Relaxed structures: Fm-3m Al(100) on I4/mmm WSi2(001)

13 cells of Al(100) on 10 of WSi2(001), with [05-1] along [130]; the film is strained by −0.1% and −0.1% in the plane and +0.2% along its normal. The learned potential PET-MAD placed the film on the substrate, for up to three pairs of terminations. DFT then relaxed up to 6 Å on each side of the interface, with the rest of the substrate held and the rest of the film rigid, and the same atoms of each slab alone.

The interface (Al78Si60W30), relaxed in r2SCAN+rVV10:
168
Lattice="3.2036 9.6108 0 -9.6108 3.2036 0 0 0 35.84" pbc="T T F"
Si -4.8 1.6 6.69
Si -1.596 1.6 6.69
Si -8.003 4.804 6.69
Si -4.8 4.804 6.69
Si -1.596 4.804 6.69
Si -8.003 8.007 6.69
Si -4.8 8.007 6.69
Si -1.596 8.007 6.69
Si 1.607 8.007 6.69
Si -4.8 11.211 6.69
W -9.608 3.203 7.967
W -6.405 3.203 7.967
W -3.201 3.203 7.967
W 0.003 3.203 7.967
W -6.405 6.407 7.967
W -3.201 6.407 7.967
W 0.003 6.406 7.967
W -6.405 9.61 7.967
W -3.201 9.61 7.967
W 0.003 9.61 7.967
Si -4.802 1.6 9.217
Si -1.598 1.6 9.217
Si -8.005 4.804 9.217
Si -4.802 4.804 9.217
Si -1.598 4.804 9.217
Si -8.005 8.007 9.217
Si -4.802 8.007 9.217
Si -1.598 8.007 9.217
Si 1.605 8.007 9.217
Si -4.802 11.211 9.217
Si -9.61 3.203 10.522
Si -6.406 3.203 10.522
Si -3.202 3.203 10.522
Si 0.001 3.203 10.522
Si -6.406 6.406 10.522
Si -3.202 6.406 10.522
Si 0.001 6.406 10.522
Si -6.406 9.61 10.522
Si -3.202 9.61 10.522
Si 0.001 9.61 10.522
W -4.805 1.602 11.812
W -1.602 1.602 11.812
W -8.009 4.805 11.812
W -4.805 4.805 11.812
W -1.602 4.805 11.812
W 1.602 4.805 11.812
W -4.805 8.009 11.812
W -1.602 8.009 11.812
W 1.602 8.009 11.812
W -4.805 11.213 11.812
Si -9.608 3.203 13.122
Si -6.407 3.201 13.122
Si -3.203 3.201 13.125
Si 0.003 3.204 13.127
Si -6.407 6.41 13.124
Si -3.204 6.405 13.124
Si -0.003 6.407 13.127
Si -6.408 9.613 13.125
Si -3.204 9.614 13.122
Si -0.003 9.611 13.122
Si -4.814 1.606 14.426
Si -1.608 1.601 14.417
Si -8.005 4.794 14.422
Si -4.815 4.798 14.417
Si -1.608 4.806 14.431
Si -8.006 8.01 14.431
Si -4.799 8.018 14.417
Si -1.608 8.022 14.422
Si 1.606 8.011 14.417
Si -4.8 11.21 14.426
W -9.604 3.205 15.681
W -6.407 3.195 15.669
W -3.211 3.197 15.703
W -6.405 6.404 15.706
W -3.208 6.412 15.706
W -6.402 9.619 15.702
W -3.206 9.621 15.669
W -0.009 9.611 15.681
W 0.001 3.198 15.752
W -0.004 6.415 15.752
Si -1.606 1.574 16.947
Si -4.77 4.817 16.948
Si -4.844 7.999 16.949
Si 1.603 8.039 16.947
Si -7.976 4.838 16.975
Si -1.596 4.796 16.985
Si 1.593 4.817 16.985
Si -1.637 7.978 16.974
Si -1.561 11.175 17.018
Si -4.849 11.252 17.019
Al -0.153 2.889 18.722
Al 0.154 6.723 18.721
Al -4.187 3.323 18.938
Al -5.421 9.492 18.94
Al -6.027 5.623 18.956
Al -3.58 7.193 18.952
Al -3.203 11.213 18.997
Al -2.448 1.145 19.218
Al -8.184 3.737 19.157
Al 2.452 8.467 19.215
Al -1.423 9.08 19.156
Al -1.959 4.999 19.371
Al -7.649 7.816 19.37
Al -6.142 3.587 20.995
Al -3.466 9.228 20.995
Al -0.486 0.905 21.102
Al -2.195 3.043 21.137
Al -4.009 5.3 21.082
Al -7.915 5.76 21.096
Al -1.693 7.056 21.096
Al -5.599 7.516 21.082
Al 0.489 8.706 21.102
Al -7.413 9.772 21.135
Al -1.249 11.008 21.139
Al -5.155 11.418 21.14
Al 0.002 4.806 21.156
Al -2.46 1.097 23.145
Al -0.248 2.837 23.132
Al -4.189 3.347 23.123
Al -8.12 3.822 23.132
Al -1.978 5.057 23.146
Al -5.924 5.543 23.116
Al 0.251 6.775 23.132
Al -3.683 7.272 23.116
Al -7.63 7.758 23.145
Al 2.463 8.514 23.145
Al -1.487 8.993 23.132
Al -5.418 9.468 23.123
Al -3.202 11.213 23.121
Al -0.491 0.863 25.134
Al -2.216 3.081 25.134
Al -6.159 3.574 25.134
Al 0.002 4.806 25.134
Al -3.941 5.298 25.134
Al -7.884 5.791 25.134
Al -1.723 7.023 25.134
Al -5.666 7.516 25.134
Al 0.495 8.748 25.134
Al -3.448 9.241 25.134
Al -7.391 9.734 25.134
Al -1.23 10.966 25.134
Al -5.173 11.459 25.134
Al -2.463 1.108 27.149
Al -0.246 2.833 27.149
Al -4.188 3.326 27.149
Al -8.131 3.818 27.149
Al -1.971 5.051 27.149
Al -5.913 5.543 27.149
Al 0.247 6.776 27.149
Al -3.696 7.269 27.149
Al -7.638 7.761 27.149
Al 2.465 8.501 27.149
Al -1.478 8.993 27.149
Al -5.42 9.486 27.149
Al -3.203 11.211 27.149
Al -0.491 0.86 29.18
Al -2.216 3.078 29.18
Al -6.159 3.571 29.18
Al 0.002 4.803 29.18
Al -3.941 5.296 29.18
Al -7.884 5.789 29.18
Al -1.723 7.021 29.18
Al -5.666 7.514 29.18
Al 0.495 8.746 29.18
Al -3.448 9.239 29.18
Al -7.391 9.732 29.18
Al -1.23 10.964 29.18
Al -5.173 11.457 29.18

The strained slab of Fm-3m Al(100) alone (Al78), relaxed in r2SCAN+rVV10:
78
Lattice="3.2036 9.6108 0 -9.6108 3.2036 0 0 0 24" pbc="T T F"
Al -2.461 1.108 7.057
Al -0.243 2.833 7.057
Al -4.186 3.326 7.057
Al -8.129 3.818 7.057
Al -1.968 5.051 7.057
Al -5.911 5.543 7.057
Al 0.25 6.776 7.057
Al -3.693 7.268 7.057
Al -7.636 7.761 7.057
Al 2.468 8.501 7.057
Al -1.475 8.993 7.057
Al -5.418 9.486 7.057
Al -3.2 11.211 7.057
Al -0.49 0.861 9.057
Al -2.215 3.079 9.057
Al -6.158 3.572 9.057
Al 0.003 4.804 9.057
Al -3.94 5.297 9.057
Al -7.883 5.79 9.057
Al -1.722 7.022 9.057
Al -5.665 7.515 9.057
Al 0.496 8.747 9.057
Al -3.447 9.24 9.057
Al -7.39 9.733 9.057
Al -1.229 10.965 9.057
Al -5.172 11.458 9.057
Al -2.461 1.108 11.045
Al -0.243 2.833 11.045
Al -4.186 3.326 11.045
Al -8.129 3.819 11.045
Al -1.968 5.051 11.045
Al -5.911 5.544 11.045
Al 0.25 6.776 11.045
Al -3.693 7.269 11.045
Al -7.636 7.762 11.045
Al 2.467 8.501 11.045
Al -1.475 8.994 11.045
Al -5.418 9.487 11.045
Al -3.2 11.212 11.045
Al -0.49 0.862 13.011
Al -2.215 3.079 13.011
Al -6.158 3.572 13.011
Al 0.003 4.804 13.011
Al -3.94 5.297 13.011
Al -7.883 5.79 13.011
Al -1.722 7.022 13.011
Al -5.665 7.515 13.011
Al 0.496 8.747 13.011
Al -3.447 9.24 13.011
Al -7.39 9.733 13.011
Al -1.229 10.965 13.011
Al -5.172 11.458 13.011
Al -2.462 1.107 15.026
Al -0.245 2.832 15.026
Al -4.187 3.325 15.026
Al -8.13 3.817 15.026
Al -1.97 5.049 15.026
Al -5.912 5.542 15.026
Al 0.248 6.774 15.026
Al -3.695 7.267 15.026
Al -7.637 7.76 15.026
Al 2.466 8.5 15.026
Al -1.477 8.992 15.026
Al -5.42 9.485 15.026
Al -3.202 11.21 15.026
Al -0.49 0.859 17.056
Al -2.215 3.077 17.056
Al -6.158 3.57 17.056
Al 0.003 4.802 17.056
Al -3.94 5.295 17.056
Al -7.883 5.788 17.056
Al -1.722 7.02 17.056
Al -5.665 7.513 17.056
Al 0.496 8.745 17.056
Al -3.447 9.238 17.056
Al -7.39 9.731 17.056
Al -1.229 10.963 17.056
Al -5.172 11.456 17.056
